Relaxed structures: C2/m HgCdO2(100) on P-3m1 SnSe2(0001)

4 cells of HgCdO2(100) on 7 of SnSe2(0001), with [010] along [1-100]; the film is strained by +3.8% and −4.1% in the plane and −0.4% along its normal. The learned potential PET-MAD placed the film on the substrate, for up to three pairs of terminations. DFT then relaxed up to 6 Å on each side of the interface, with the rest of the substrate held and the rest of the film rigid, and the same atoms of each slab alone.

The interface (32 Cd, 32 Hg, 64 O, 56 Se and 28 Sn atoms), relaxed in r2SCAN+rVV10:
212
Lattice="0 6.6416 0 -13.4208 -3.3208 0 0 0 60.48" pbc="T T F"
Se -11.496 -2.209 7.549
Se -13.413 1.112 7.549
Se -9.579 1.112 7.549
Se -5.744 1.112 7.549
Se -1.91 1.112 7.549
Se -7.662 4.433 7.549
Se -3.827 4.433 7.549
Sn -13.413 -3.318 9.117
Sn -11.496 0.003 9.117
Sn -7.661 0.003 9.117
Sn -3.827 0.003 9.117
Sn -9.578 3.324 9.117
Sn -5.744 3.324 9.117
Sn -1.909 3.324 9.117
Se -13.416 -1.104 10.69
Se -9.581 -1.104 10.69
Se -5.747 -1.104 10.69
Se -11.499 2.217 10.69
Se -7.664 2.217 10.69
Se -3.83 2.217 10.69
Se -1.912 5.537 10.69
Se -11.504 -2.214 13.723
Se -9.586 1.107 13.723
Se -5.752 1.107 13.723
Se -1.917 1.107 13.723
Se -7.669 4.428 13.723
Se -3.835 4.428 13.723
Se 0 4.428 13.723
Sn -11.504 0 15.299
Sn -7.669 0 15.299
Sn -3.835 0 15.299
Sn 0 0 15.299
Sn -9.586 3.321 15.299
Sn -5.752 3.321 15.299
Sn -1.917 3.321 15.299
Se -9.586 -1.107 16.874
Se -5.752 -1.107 16.874
Se -11.504 2.214 16.874
Se -7.669 2.214 16.874
Se -3.835 2.214 16.874
Se 0 2.214 16.874
Se -1.917 5.535 16.874
Se -11.504 -2.214 19.944
Se -9.586 1.107 19.944
Se -5.752 1.107 19.944
Se -1.917 1.107 19.944
Se -7.669 4.428 19.944
Se -3.835 4.428 19.944
Se 0 4.428 19.944
Sn -11.504 0 21.519
Sn -7.669 0 21.519
Sn -3.835 0 21.519
Sn 0 0 21.519
Sn -9.586 3.321 21.519
Sn -5.752 3.321 21.519
Sn -1.917 3.321 21.519
Se -9.586 -1.107 23.095
Se -5.752 -1.107 23.095
Se -11.504 2.214 23.095
Se -7.669 2.214 23.095
Se -3.835 2.214 23.095
Se 0 2.214 23.095
Se -1.917 5.535 23.095
Se -11.5 -2.225 26.141
Se -13.393 1.1 26.138
Se -9.569 1.054 26.118
Se -5.743 1.108 26.124
Se -1.92 1.055 26.113
Se -7.673 4.396 26.128
Se -3.808 4.387 26.118
Sn -11.481 -0.027 27.718
Sn -7.651 -0.034 27.685
Sn -3.836 -0.04 27.683
Sn -9.582 3.272 27.692
Sn -5.735 3.303 27.713
Sn -1.892 3.273 27.678
Sn -0.001 6.622 27.713
Se -9.572 -1.158 29.305
Se -5.734 -1.154 29.258
Se -11.463 2.173 29.273
Se -7.671 2.169 29.271
Se -3.805 2.167 29.274
Se -0.016 2.175 29.269
Se -1.921 5.484 29.286
O -12.426 -2.821 31.769
O -12.425 0.502 31.762
O -5.716 0.499 31.771
O -5.717 3.811 31.786
Hg -7.631 0.494 32.249
Hg -0.922 0.498 32.244
Hg -0.92 3.822 32.246
Cd -11.055 -1.16 32.305
Cd -11.06 2.16 32.34
Cd -4.342 2.155 32.315
Hg -7.634 3.823 32.254
Cd -4.356 5.476 32.341
O -9.559 0.501 32.738
O -2.85 0.488 32.734
O -9.562 3.82 32.738
O -2.846 3.824 32.738
O -11.336 -1.165 34.562
O -11.339 2.154 34.583
O -4.625 2.151 34.569
O -4.627 5.473 34.585
Hg -13.217 -1.163 35.146
Cd -9.859 0.499 35.078
Cd -3.148 0.5 35.078
Hg -6.508 2.157 35.148
Cd -9.861 3.823 35.078
Cd -3.148 3.816 35.078
Hg -6.512 -1.164 35.16
Hg -13.224 2.158 35.157
O -8.405 -1.159 35.722
O -8.401 2.163 35.718
O -1.688 2.16 35.719
O -1.695 5.481 35.721
O -10.359 0.4 37.28
O -3.648 0.4 37.28
O -10.359 3.721 37.28
O -3.648 3.721 37.28
Hg -12.212 -2.759 38.002
Cd -8.857 -1.101 38
Hg -12.212 0.562 38.002
Hg -5.502 0.562 38.002
Cd -8.857 2.22 38
Cd -2.147 2.22 38
Hg -5.502 3.882 38.002
Cd -2.147 5.541 38
O -7.356 0.722 38.72
O -0.646 0.722 38.72
O -7.356 4.043 38.72
O -0.646 4.043 38.72
O -9.579 -1.26 40.183
O -9.579 2.06 40.183
O -2.868 2.06 40.183
O -2.868 5.381 40.183
Hg -11.432 -1.099 40.905
Hg -4.721 -1.099 40.905
Cd -8.077 0.56 40.903
Cd -1.367 0.56 40.903
Hg -11.432 2.222 40.905
Hg -4.721 2.222 40.905
Cd -8.077 3.881 40.903
Cd -1.367 3.881 40.903
O -13.286 -0.938 41.623
O -6.576 -0.938 41.623
O -13.286 2.382 41.623
O -6.576 2.382 41.623
O -8.799 0.4 43.087
O -2.088 0.4 43.087
O -8.799 3.721 43.087
O -2.088 3.721 43.087
Cd -7.297 -1.101 43.806
Hg -10.652 0.562 43.808
Hg -3.941 0.562 43.808
Cd -7.297 2.22 43.806
Cd -0.587 2.22 43.806
Hg -10.652 3.882 43.808
Hg -3.941 3.882 43.808
Cd -0.587 5.541 43.806
O -12.506 -2.599 44.526
O -12.506 0.722 44.526
O -5.796 0.722 44.526
O -5.796 4.043 44.526
O -8.018 -1.26 45.989
O -8.018 2.06 45.989
O -1.308 2.06 45.989
O -1.308 5.381 45.989
Cd -13.227 -2.761 46.709
Hg -9.872 -1.099 46.711
Cd -13.227 0.56 46.709
Cd -6.517 0.56 46.709
Hg -9.872 2.222 46.711
Hg -3.161 2.222 46.711
Cd -6.517 3.881 46.709
Hg -3.161 5.543 46.711
O -11.726 -0.938 47.429
O -5.016 -0.938 47.429
O -11.726 2.382 47.429
O -5.016 2.382 47.429
O -6.928 0.616 49
O -0.218 0.616 49
O -6.928 3.936 49
O -0.218 3.936 49
Cd -12.183 -1.04 49.648
Cd -5.473 -1.04 49.648
Hg -8.817 0.623 49.553
Hg -2.107 0.623 49.553
Cd -12.183 2.281 49.648
Cd -5.473 2.281 49.648
Hg -8.817 3.943 49.553
Hg -2.107 3.943 49.553
O -10.7 0.629 50.112
O -3.99 0.629 50.112
O -10.7 3.949 50.112
O -3.99 3.949 50.112
O -12.451 -1.036 52.004
O -5.741 -1.036 52.004
O -12.451 2.285 52.004
O -5.741 2.285 52.004
Cd -10.921 -2.695 52.369
Cd -10.921 0.626 52.369
Cd -4.21 0.626 52.369
Cd -4.21 3.947 52.369
Hg -7.665 -1.04 52.495
Hg -7.665 2.281 52.495
Hg -0.954 2.281 52.495
Hg -0.954 5.602 52.495
O -9.581 -1.034 52.929
O -9.581 2.287 52.929
O -2.871 2.287 52.929
O -2.871 5.608 52.929

The strained slab of C2/m HgCdO2(100) alone (32 Cd, 32 Hg and 64 O atoms), relaxed in r2SCAN+rVV10:
128
Lattice="0 6.6416 0 -13.4208 -3.3208 0 0 0 34.56" pbc="T T F"
O -12.428 -2.829 6.698
O -12.428 0.492 6.697
O -5.717 0.48 6.697
O -5.717 3.8 6.697
Hg -7.631 0.486 7.157
Hg -0.92 0.486 7.157
Hg -7.631 3.806 7.157
Hg -0.92 3.807 7.157
Cd -11.089 -1.169 7.268
Cd -4.379 2.14 7.267
Cd -11.089 2.152 7.268
Cd -4.379 5.461 7.267
O -9.563 0.491 7.635
O -2.852 0.48 7.635
O -9.563 3.812 7.635
O -2.852 3.801 7.635
O -11.315 -1.175 9.523
O -11.315 2.146 9.523
O -4.604 2.135 9.522
O -4.604 5.456 9.523
Cd -9.836 0.492 9.998
Cd -3.126 0.481 9.998
Cd -9.836 3.812 9.998
Cd -3.126 3.802 9.998
Hg -13.199 -1.175 10.093
Hg -6.489 -1.176 10.092
Hg -13.2 2.145 10.092
Hg -6.489 2.144 10.092
O -8.384 -1.168 10.643
O -1.674 2.144 10.643
O -8.384 2.153 10.643
O -1.674 5.464 10.643
O -10.312 0.383 12.21
O -3.601 0.383 12.21
O -10.312 3.704 12.21
O -3.601 3.704 12.21
Hg -12.165 -2.776 12.932
Cd -8.81 -1.118 12.93
Hg -12.165 0.544 12.932
Hg -5.454 0.544 12.932
Cd -8.81 2.203 12.93
Cd -2.1 2.203 12.93
Hg -5.454 3.865 12.932
Cd -2.1 5.524 12.93
O -7.309 0.705 13.65
O -0.598 0.705 13.65
O -7.309 4.026 13.65
O -0.598 4.026 13.65
O -9.531 -1.277 15.113
O -9.531 2.043 15.113
O -2.821 2.043 15.113
O -2.821 5.364 15.113
Hg -11.385 -1.116 15.835
Hg -4.674 -1.116 15.835
Cd -8.03 0.543 15.833
Cd -1.32 0.543 15.833
Hg -11.385 2.205 15.835
Hg -4.674 2.205 15.835
Cd -8.03 3.864 15.833
Cd -1.32 3.864 15.833
O -13.239 -0.955 16.553
O -6.529 -0.955 16.553
O -13.239 2.365 16.553
O -6.529 2.365 16.553
O -8.751 0.383 18.016
O -2.041 0.383 18.016
O -8.751 3.704 18.016
O -2.041 3.704 18.016
Cd -7.25 -1.118 18.736
Hg -10.604 0.544 18.738
Hg -3.894 0.544 18.738
Cd -7.25 2.203 18.736
Cd -0.539 2.203 18.736
Hg -10.604 3.865 18.738
Hg -3.894 3.865 18.738
Cd -0.539 5.524 18.736
O -12.459 -2.616 19.456
O -12.459 0.705 19.456
O -5.748 0.705 19.456
O -5.748 4.026 19.456
O -7.971 -1.277 20.919
O -7.971 2.043 20.919
O -1.261 2.043 20.919
O -1.261 5.364 20.919
Cd -13.18 -2.778 21.639
Hg -9.824 -1.116 21.641
Cd -13.18 0.543 21.639
Cd -6.47 0.543 21.639
Hg -9.824 2.205 21.641
Hg -3.114 2.205 21.641
Cd -6.47 3.864 21.639
Hg -3.114 5.526 21.641
O -11.679 -0.955 22.359
O -4.968 -0.955 22.359
O -11.679 2.365 22.359
O -4.968 2.365 22.359
O -6.881 0.599 23.93
O -0.171 0.599 23.93
O -6.881 3.919 23.93
O -0.171 3.919 23.93
Hg -8.77 0.605 24.483
Hg -2.06 0.605 24.483
Hg -8.77 3.926 24.483
Hg -2.06 3.926 24.483
Cd -12.136 -1.057 24.578
Cd -5.425 -1.057 24.578
Cd -12.136 2.264 24.578
Cd -5.425 2.264 24.578
O -10.653 0.611 25.042
O -3.943 0.611 25.042
O -10.653 3.932 25.042
O -3.943 3.932 25.042
O -12.404 -1.053 26.934
O -5.694 -1.053 26.934
O -12.404 2.268 26.934
O -5.694 2.268 26.934
Cd -10.873 0.609 27.299
Cd -4.163 0.609 27.299
Cd -10.873 3.93 27.299
Cd -4.163 3.93 27.299
Hg -7.617 -1.057 27.425
Hg -7.617 2.264 27.425
Hg -0.907 2.264 27.425
Hg -0.907 5.585 27.425
O -9.534 -1.051 27.859
O -9.534 2.27 27.859
O -2.824 2.27 27.859
O -2.824 5.59 27.859
